Relaxed structures from a DFT study of the aqueous equilibrium [Ag(C3H4N2)(H2O)2]⁺ ⇌ [Ag(C3H4N2)(OH)] + H2O + H⁺; ligand, in any protonation state: imidazole

They can include metastable forms and fragments. Learned potentials proposed many of the starting structures.

A dissolved species (1 Ag, 3 C, 6 H, 2 N and 1 O atoms, charge +1, singlet), relaxed in B3LYP-D4 in a continuum of water:
13
pbc="F F F"
Ag -1.526 1.061 -0.152
C 2.369 -0.72 -0.072
C 1.508 0.321 -0.31
N 0.222 -0.086 0.004
C 0.304 -1.346 0.423
N 1.587 -1.755 0.389
H 3.445 -0.813 -0.187
H 1.721 1.32 -0.681
H -0.524 -1.972 0.749
O -3.297 2.306 -0.348
H -3.952 1.939 -0.965
H -3.775 2.428 0.489
H 1.916 -2.681 0.661

A dissolved species (1 Ag, 3 C, 8 H, 2 N and 2 O atoms, charge +1, singlet), relaxed in B3LYP-D4 in a continuum of water:
16
pbc="F F F"
Ag -0.432 1.387 -0.481
C 1.349 -2.294 0.851
C 0.285 -1.486 0.543
N 0.764 -0.258 0.12
C 2.091 -0.322 0.172
N 2.475 -1.539 0.609
H 1.405 -3.318 1.213
H -0.78 -1.7 0.595
H 2.786 0.471 -0.094
O -1.408 3.247 -1.199
O -2.917 0.427 -0.27
H -2.777 -0.421 0.18
H -0.868 4.045 -1.075
H 3.439 -1.841 0.736
H -2.238 3.426 -0.727
H -3.173 0.176 -1.172

A dissolved species (1 Ag, 3 C, 8 H, 2 N and 2 O atoms, charge +1, singlet), relaxed in B3LYP-D4 in a continuum of water:
16
pbc="F F F"
Ag -0.919 -0.005 1.213
C 2.151 0.026 -1.801
C 0.881 -0.218 -1.345
N 0.806 0.154 -0.014
C 2.005 0.613 0.328
N 2.839 0.549 -0.729
H 2.617 -0.123 -2.772
H 0.026 -0.63 -1.876
H 2.297 0.989 1.306
O -2.507 -0.081 2.763
O -2.723 -1.113 -0.398
H -3.376 0.17 2.407
H -2.224 -1.293 -1.21
H -3.338 -0.405 -0.649
H 3.816 0.84 -0.727
H -2.352 0.527 3.505

A dissolved species with 12 outer waters (1 Ag, 3 C, 30 H, 2 N and 13 O atoms, charge +1, singlet), relaxed in B3LYP-D4 in a continuum of water:
49
pbc="F F F"
Ag 1.107 -1.192 -0.763
C 1.6 -4.563 -3.341
C 0.867 -3.547 -2.782
N 1.682 -2.841 -1.914
C 2.88 -3.422 -1.952
N 2.863 -4.464 -2.803
H 1.337 -5.334 -4.061
H -0.174 -3.278 -2.941
H 3.757 -3.117 -1.386
O 0.375 0.473 0.347
H -0.39 0.187 0.927
H 0.943 1.091 0.888
H 3.668 -5.083 -3.013
O -1.354 1.656 -1.465
H -0.613 1.363 -0.888
H -0.99 2.358 -2.054
O 1.583 2.276 1.878
H 0.732 2.714 2.147
H 2.07 2.947 1.376
O -2.213 -2.248 -0.285
H -1.475 -2.87 -0.193
H -2.035 -1.767 -1.133
O -2.805 2.149 0.903
H -2.141 2.602 1.475
H -2.384 2.112 0.016
O -1.117 5.967 2.982
H -1.84 6.346 2.458
H -0.333 6.472 2.713
O -1.817 -0.31 1.619
H -2.058 -1.017 0.969
H -2.334 0.499 1.374
O -1.358 1.994 4.986
H -1.473 1.029 4.791
H -0.586 2.042 5.569
O -1.809 -0.802 -2.58
H -0.996 -1.062 -3.039
H -1.637 0.119 -2.254
O -0.869 3.228 2.59
H -1.045 2.812 3.472
H -0.95 4.199 2.729
O -1.763 -0.633 4.318
H -1.782 -0.589 3.328
H -0.998 -1.188 4.531
O -0.451 3.615 -3.197
H -0.119 4.413 -2.754
H 0.292 3.319 -3.747
O 5.018 -6.197 -3.427
H 5.324 -6.722 -2.67
H 5.813 -5.738 -3.741

A dissolved species with 12 outer waters (1 Ag, 3 C, 32 H, 2 N and 14 O atoms, charge +1, singlet), relaxed in B3LYP-D4 in a continuum of water:
52
pbc="F F F"
Ag 1.904 1.781 0.074
C 4.567 -0.478 -2.428
C 3.475 -0.326 -1.61
N 3.403 0.993 -1.201
C 4.428 1.628 -1.759
N 5.15 0.767 -2.506
H 4.97 -1.341 -2.949
H 2.744 -1.065 -1.295
H 4.673 2.682 -1.646
O 0.559 2.52 1.611
O -0.003 0.681 -1.619
H -0.392 2.342 1.375
H 0.203 0.141 -2.417
H -0.971 0.848 -1.649
H 5.985 1.006 -3.038
H 0.747 1.964 2.41
O 0.186 -3.119 -1.85
H -0.777 -3.305 -1.894
H 0.286 -2.56 -1.043
O 0.294 -1.318 0.24
H 1.107 -1.179 0.783
H 0.236 -0.548 -0.38
O 1.216 0.826 3.626
H 1.662 1.169 4.416
H 0.433 0.306 3.955
O 0.635 -1.096 -3.653
H -0.022 -1.159 -4.362
H 0.467 -1.885 -3.076
O -2.617 -3.469 -1.916
H -2.98 -3.454 -2.816
H -2.916 -4.316 -1.546
O -2.729 1.095 -1.428
H -3.129 0.22 -1.172
H -3.323 1.493 -2.081
O -0.923 -0.684 4.282
H -1.575 -0.253 4.855
H -1.351 -0.728 3.387
O -3.603 -1.263 -0.442
H -3.053 -1.192 0.371
H -3.252 -2.039 -0.931
O 2.452 -0.966 1.914
H 3.217 -0.552 1.488
H 2.114 -0.293 2.553
O -1.904 -0.713 1.738
H -1.088 -0.974 1.238
H -1.974 0.259 1.579
O -2.008 1.971 1.071
H -2.675 2.55 1.51
H -2.32 1.821 0.149
O -3.853 3.592 2.325
H -4.218 3.193 3.131
H -3.46 4.427 2.625

A dissolved species with 12 outer waters (1 Ag, 3 C, 34 H, 2 N and 15 O atoms, charge +1, singlet), relaxed in B3LYP-D4 in a continuum of water:
55
pbc="F F F"
Ag 1.679 1.281 1.229
C 3.39 -2.563 2.165
C 3.425 -1.19 2.172
N 2.238 -0.713 1.645
C 1.504 -1.778 1.33
N 2.169 -2.908 1.633
H 4.113 -3.307 2.489
H 4.212 -0.523 2.515
H 0.515 -1.763 0.881
O 1.085 0.273 -1.477
O 1.065 3.33 0.913
O -1.259 -0.213 -0.141
H 1.809 -3.857 1.444
H 0.914 0.966 -2.153
H 0.222 0.108 -1.027
H 1.307 3.635 -0.004
H 0.072 3.343 0.969
H -1.934 0.391 -0.522
H -1.548 -1.146 -0.318
O 0.759 -5.193 0.743
H 0.661 -4.88 -0.191
H 0.965 -6.139 0.7
O -2.838 5.117 2.605
H -2.313 5.933 2.592
H -3.696 5.375 2.233
O 0.414 -3.955 -1.658
H 1.13 -3.276 -1.794
H 0.341 -4.438 -2.495
O 1.823 4.102 -1.541
H 1.541 5.001 -1.771
H 1.402 3.515 -2.218
O -2.831 1.943 -0.943
H -3.791 1.926 -0.809
H -2.461 2.456 -0.176
O -1.336 0.664 2.436
H -1.315 0.229 1.545
H -2.119 0.301 2.877
O -1.868 -2.823 -0.508
H -1.098 -3.204 -0.989
H -1.784 -3.198 0.4
O -1.607 3.096 1.189
H -2.058 3.809 1.7
H -1.584 2.296 1.771
O -1.988 2.942 -3.342
H -2.474 2.472 -4.037
H -2.345 2.585 -2.49
O -1.387 -3.983 1.993
H -0.619 -4.491 1.641
H -0.995 -3.324 2.586
O 0.644 2.349 -3.268
H 0.992 2.28 -4.17
H -0.325 2.554 -3.362
O 2.323 -2.067 -1.956
H 1.887 -1.186 -1.799
H 2.973 -2.155 -1.242

A dissolved species (1 Ag, 3 C, 5 H, 2 N and 1 O atoms, singlet), relaxed in B3LYP-D4 in a continuum of water:
12
pbc="F F F"
Ag 1.739 1.319 -0.577
C -1.115 -1.445 1.027
C 0.146 -0.915 0.923
N 0.119 0.129 0.015
C -1.133 0.228 -0.422
N -1.901 -0.708 0.17
H -1.513 -2.262 1.621
H 1.059 -1.209 1.434
H -1.508 0.947 -1.148
O 3.34 2.528 -1.094
H 3.666 2.229 -1.956
H -2.898 -0.841 0.006

A dissolved species (1 Ag, 3 C, 5 H, 2 N and 1 O atoms, singlet), relaxed in B3LYP-D4 in a continuum of water:
12
pbc="F F F"
Ag -1.316 -1.725 0.621
C 1.615 1.081 -0.756
C 1.103 -0.186 -0.63
N -0.074 -0.121 0.096
C -0.27 1.158 0.402
N 0.733 1.908 -0.097
H 2.509 1.459 -1.244
H 1.496 -1.126 -1.006
H -1.104 1.564 0.97
O -2.514 -3.308 1.212
H 0.816 2.918 0
H -2.995 -3.62 0.432

A dissolved species with 12 outer waters (1 Ag, 3 C, 29 H, 2 N and 13 O atoms, singlet), relaxed in B3LYP-D4 in a continuum of water:
48
pbc="F F F"
Ag 0.524 -1.654 -0.766
C -1.797 -4.414 1.556
C -0.686 -4.088 0.817
N -0.812 -2.781 0.38
C -1.977 -2.332 0.846
N -2.594 -3.292 1.558
H -2.081 -5.328 2.069
H 0.183 -4.695 0.575
H -2.389 -1.339 0.689
O 1.844 -0.449 -1.825
H 1.5 -0.253 -2.718
H -3.512 -3.163 2.022
O 1.465 1.844 -0.576
H 1.596 0.954 -1.039
H 2.345 2.025 -0.168
O 4.088 2.077 0.373
H 4.306 1.349 -0.252
H 4.457 2.876 -0.066
O -4.878 -3.646 5.29
H -4.967 -3.198 4.417
H -5.362 -3.079 5.908
O -5.007 -2.488 2.777
H -4.812 -1.513 2.746
H -5.831 -2.61 2.281
O 1.562 2.947 -3.057
H 1.14 3.814 -3.148
H 1.458 2.682 -2.104
O -4.292 0.116 2.771
H -4.999 0.759 2.931
H -3.806 0.455 1.976
O 0.92 0.601 -4.379
H 1.059 1.493 -3.984
H -0.04 0.519 -4.479
O 4.348 0.202 -1.671
H 4.929 -0.562 -1.8
H 3.395 -0.14 -1.749
O -0.279 1.114 1.384
H -0.015 0.213 1.628
H 0.365 1.385 0.678
O -2.884 0.998 0.594
H -3.147 1.894 0.335
H -1.928 1.072 0.85
O 4.327 2.51 -3.239
H 4.389 1.655 -2.753
H 3.364 2.707 -3.258
O 5.12 4.167 -1.201
H 4.856 3.64 -1.999
H 4.555 4.954 -1.222

A dissolved species with 12 outer waters (1 Ag, 3 C, 31 H, 2 N and 14 O atoms, singlet), relaxed in B3LYP-D4 in a continuum of water:
51
pbc="F F F"
Ag -0.692 -1.477 1.217
C -2.865 -4.495 3.337
C -1.704 -3.914 2.892
N -2.027 -2.795 2.145
C -3.356 -2.705 2.143
N -3.891 -3.716 2.853
H -3.046 -5.377 3.945
H -0.674 -4.22 3.055
H -3.942 -1.936 1.645
O 0.636 -0.125 0.339
H 1.117 -0.552 -0.399
H -4.904 -3.872 3.006
O -1.206 1.049 -1.244
H -0.541 0.632 -0.624
H -1.042 2.022 -1.162
O 0.033 0.217 -3.484
H -0.515 0.529 -2.712
H -0.578 -0.223 -4.093
O 2.683 2.287 2.896
H 3.605 2.573 2.982
H 2.73 1.308 2.735
O 4.898 -0.277 0.52
H 4.52 0.304 -0.183
H 5.08 -1.119 0.077
O 2.131 -0.943 -2.018
H 1.411 -0.631 -2.608
H 2.687 -0.147 -1.872
O -0.453 3.682 -0.882
H -0.103 4.016 -1.742
H 0.338 3.334 -0.407
O -3.597 0.068 -0.308
H -3.749 -0.732 -0.833
H -2.75 0.438 -0.66
O 3.601 1.338 -1.295
H 2.931 1.829 -0.75
H 4.001 1.986 -1.892
O 2.659 -0.352 2.197
H 3.464 -0.399 1.631
H 1.909 -0.302 1.548
O -6.678 -4.084 3.245
H -6.931 -4.093 4.182
H -7.014 -4.925 2.896
O 1.616 2.265 -4.377
H 1.027 1.515 -4.112
H 1.6 2.268 -5.346
O 1.651 2.346 0.295
H 2.026 2.495 1.192
H 1.231 1.438 0.352
O 0.51 4.543 -3.338
H 1.226 5.188 -3.241
H 0.937 3.744 -3.739
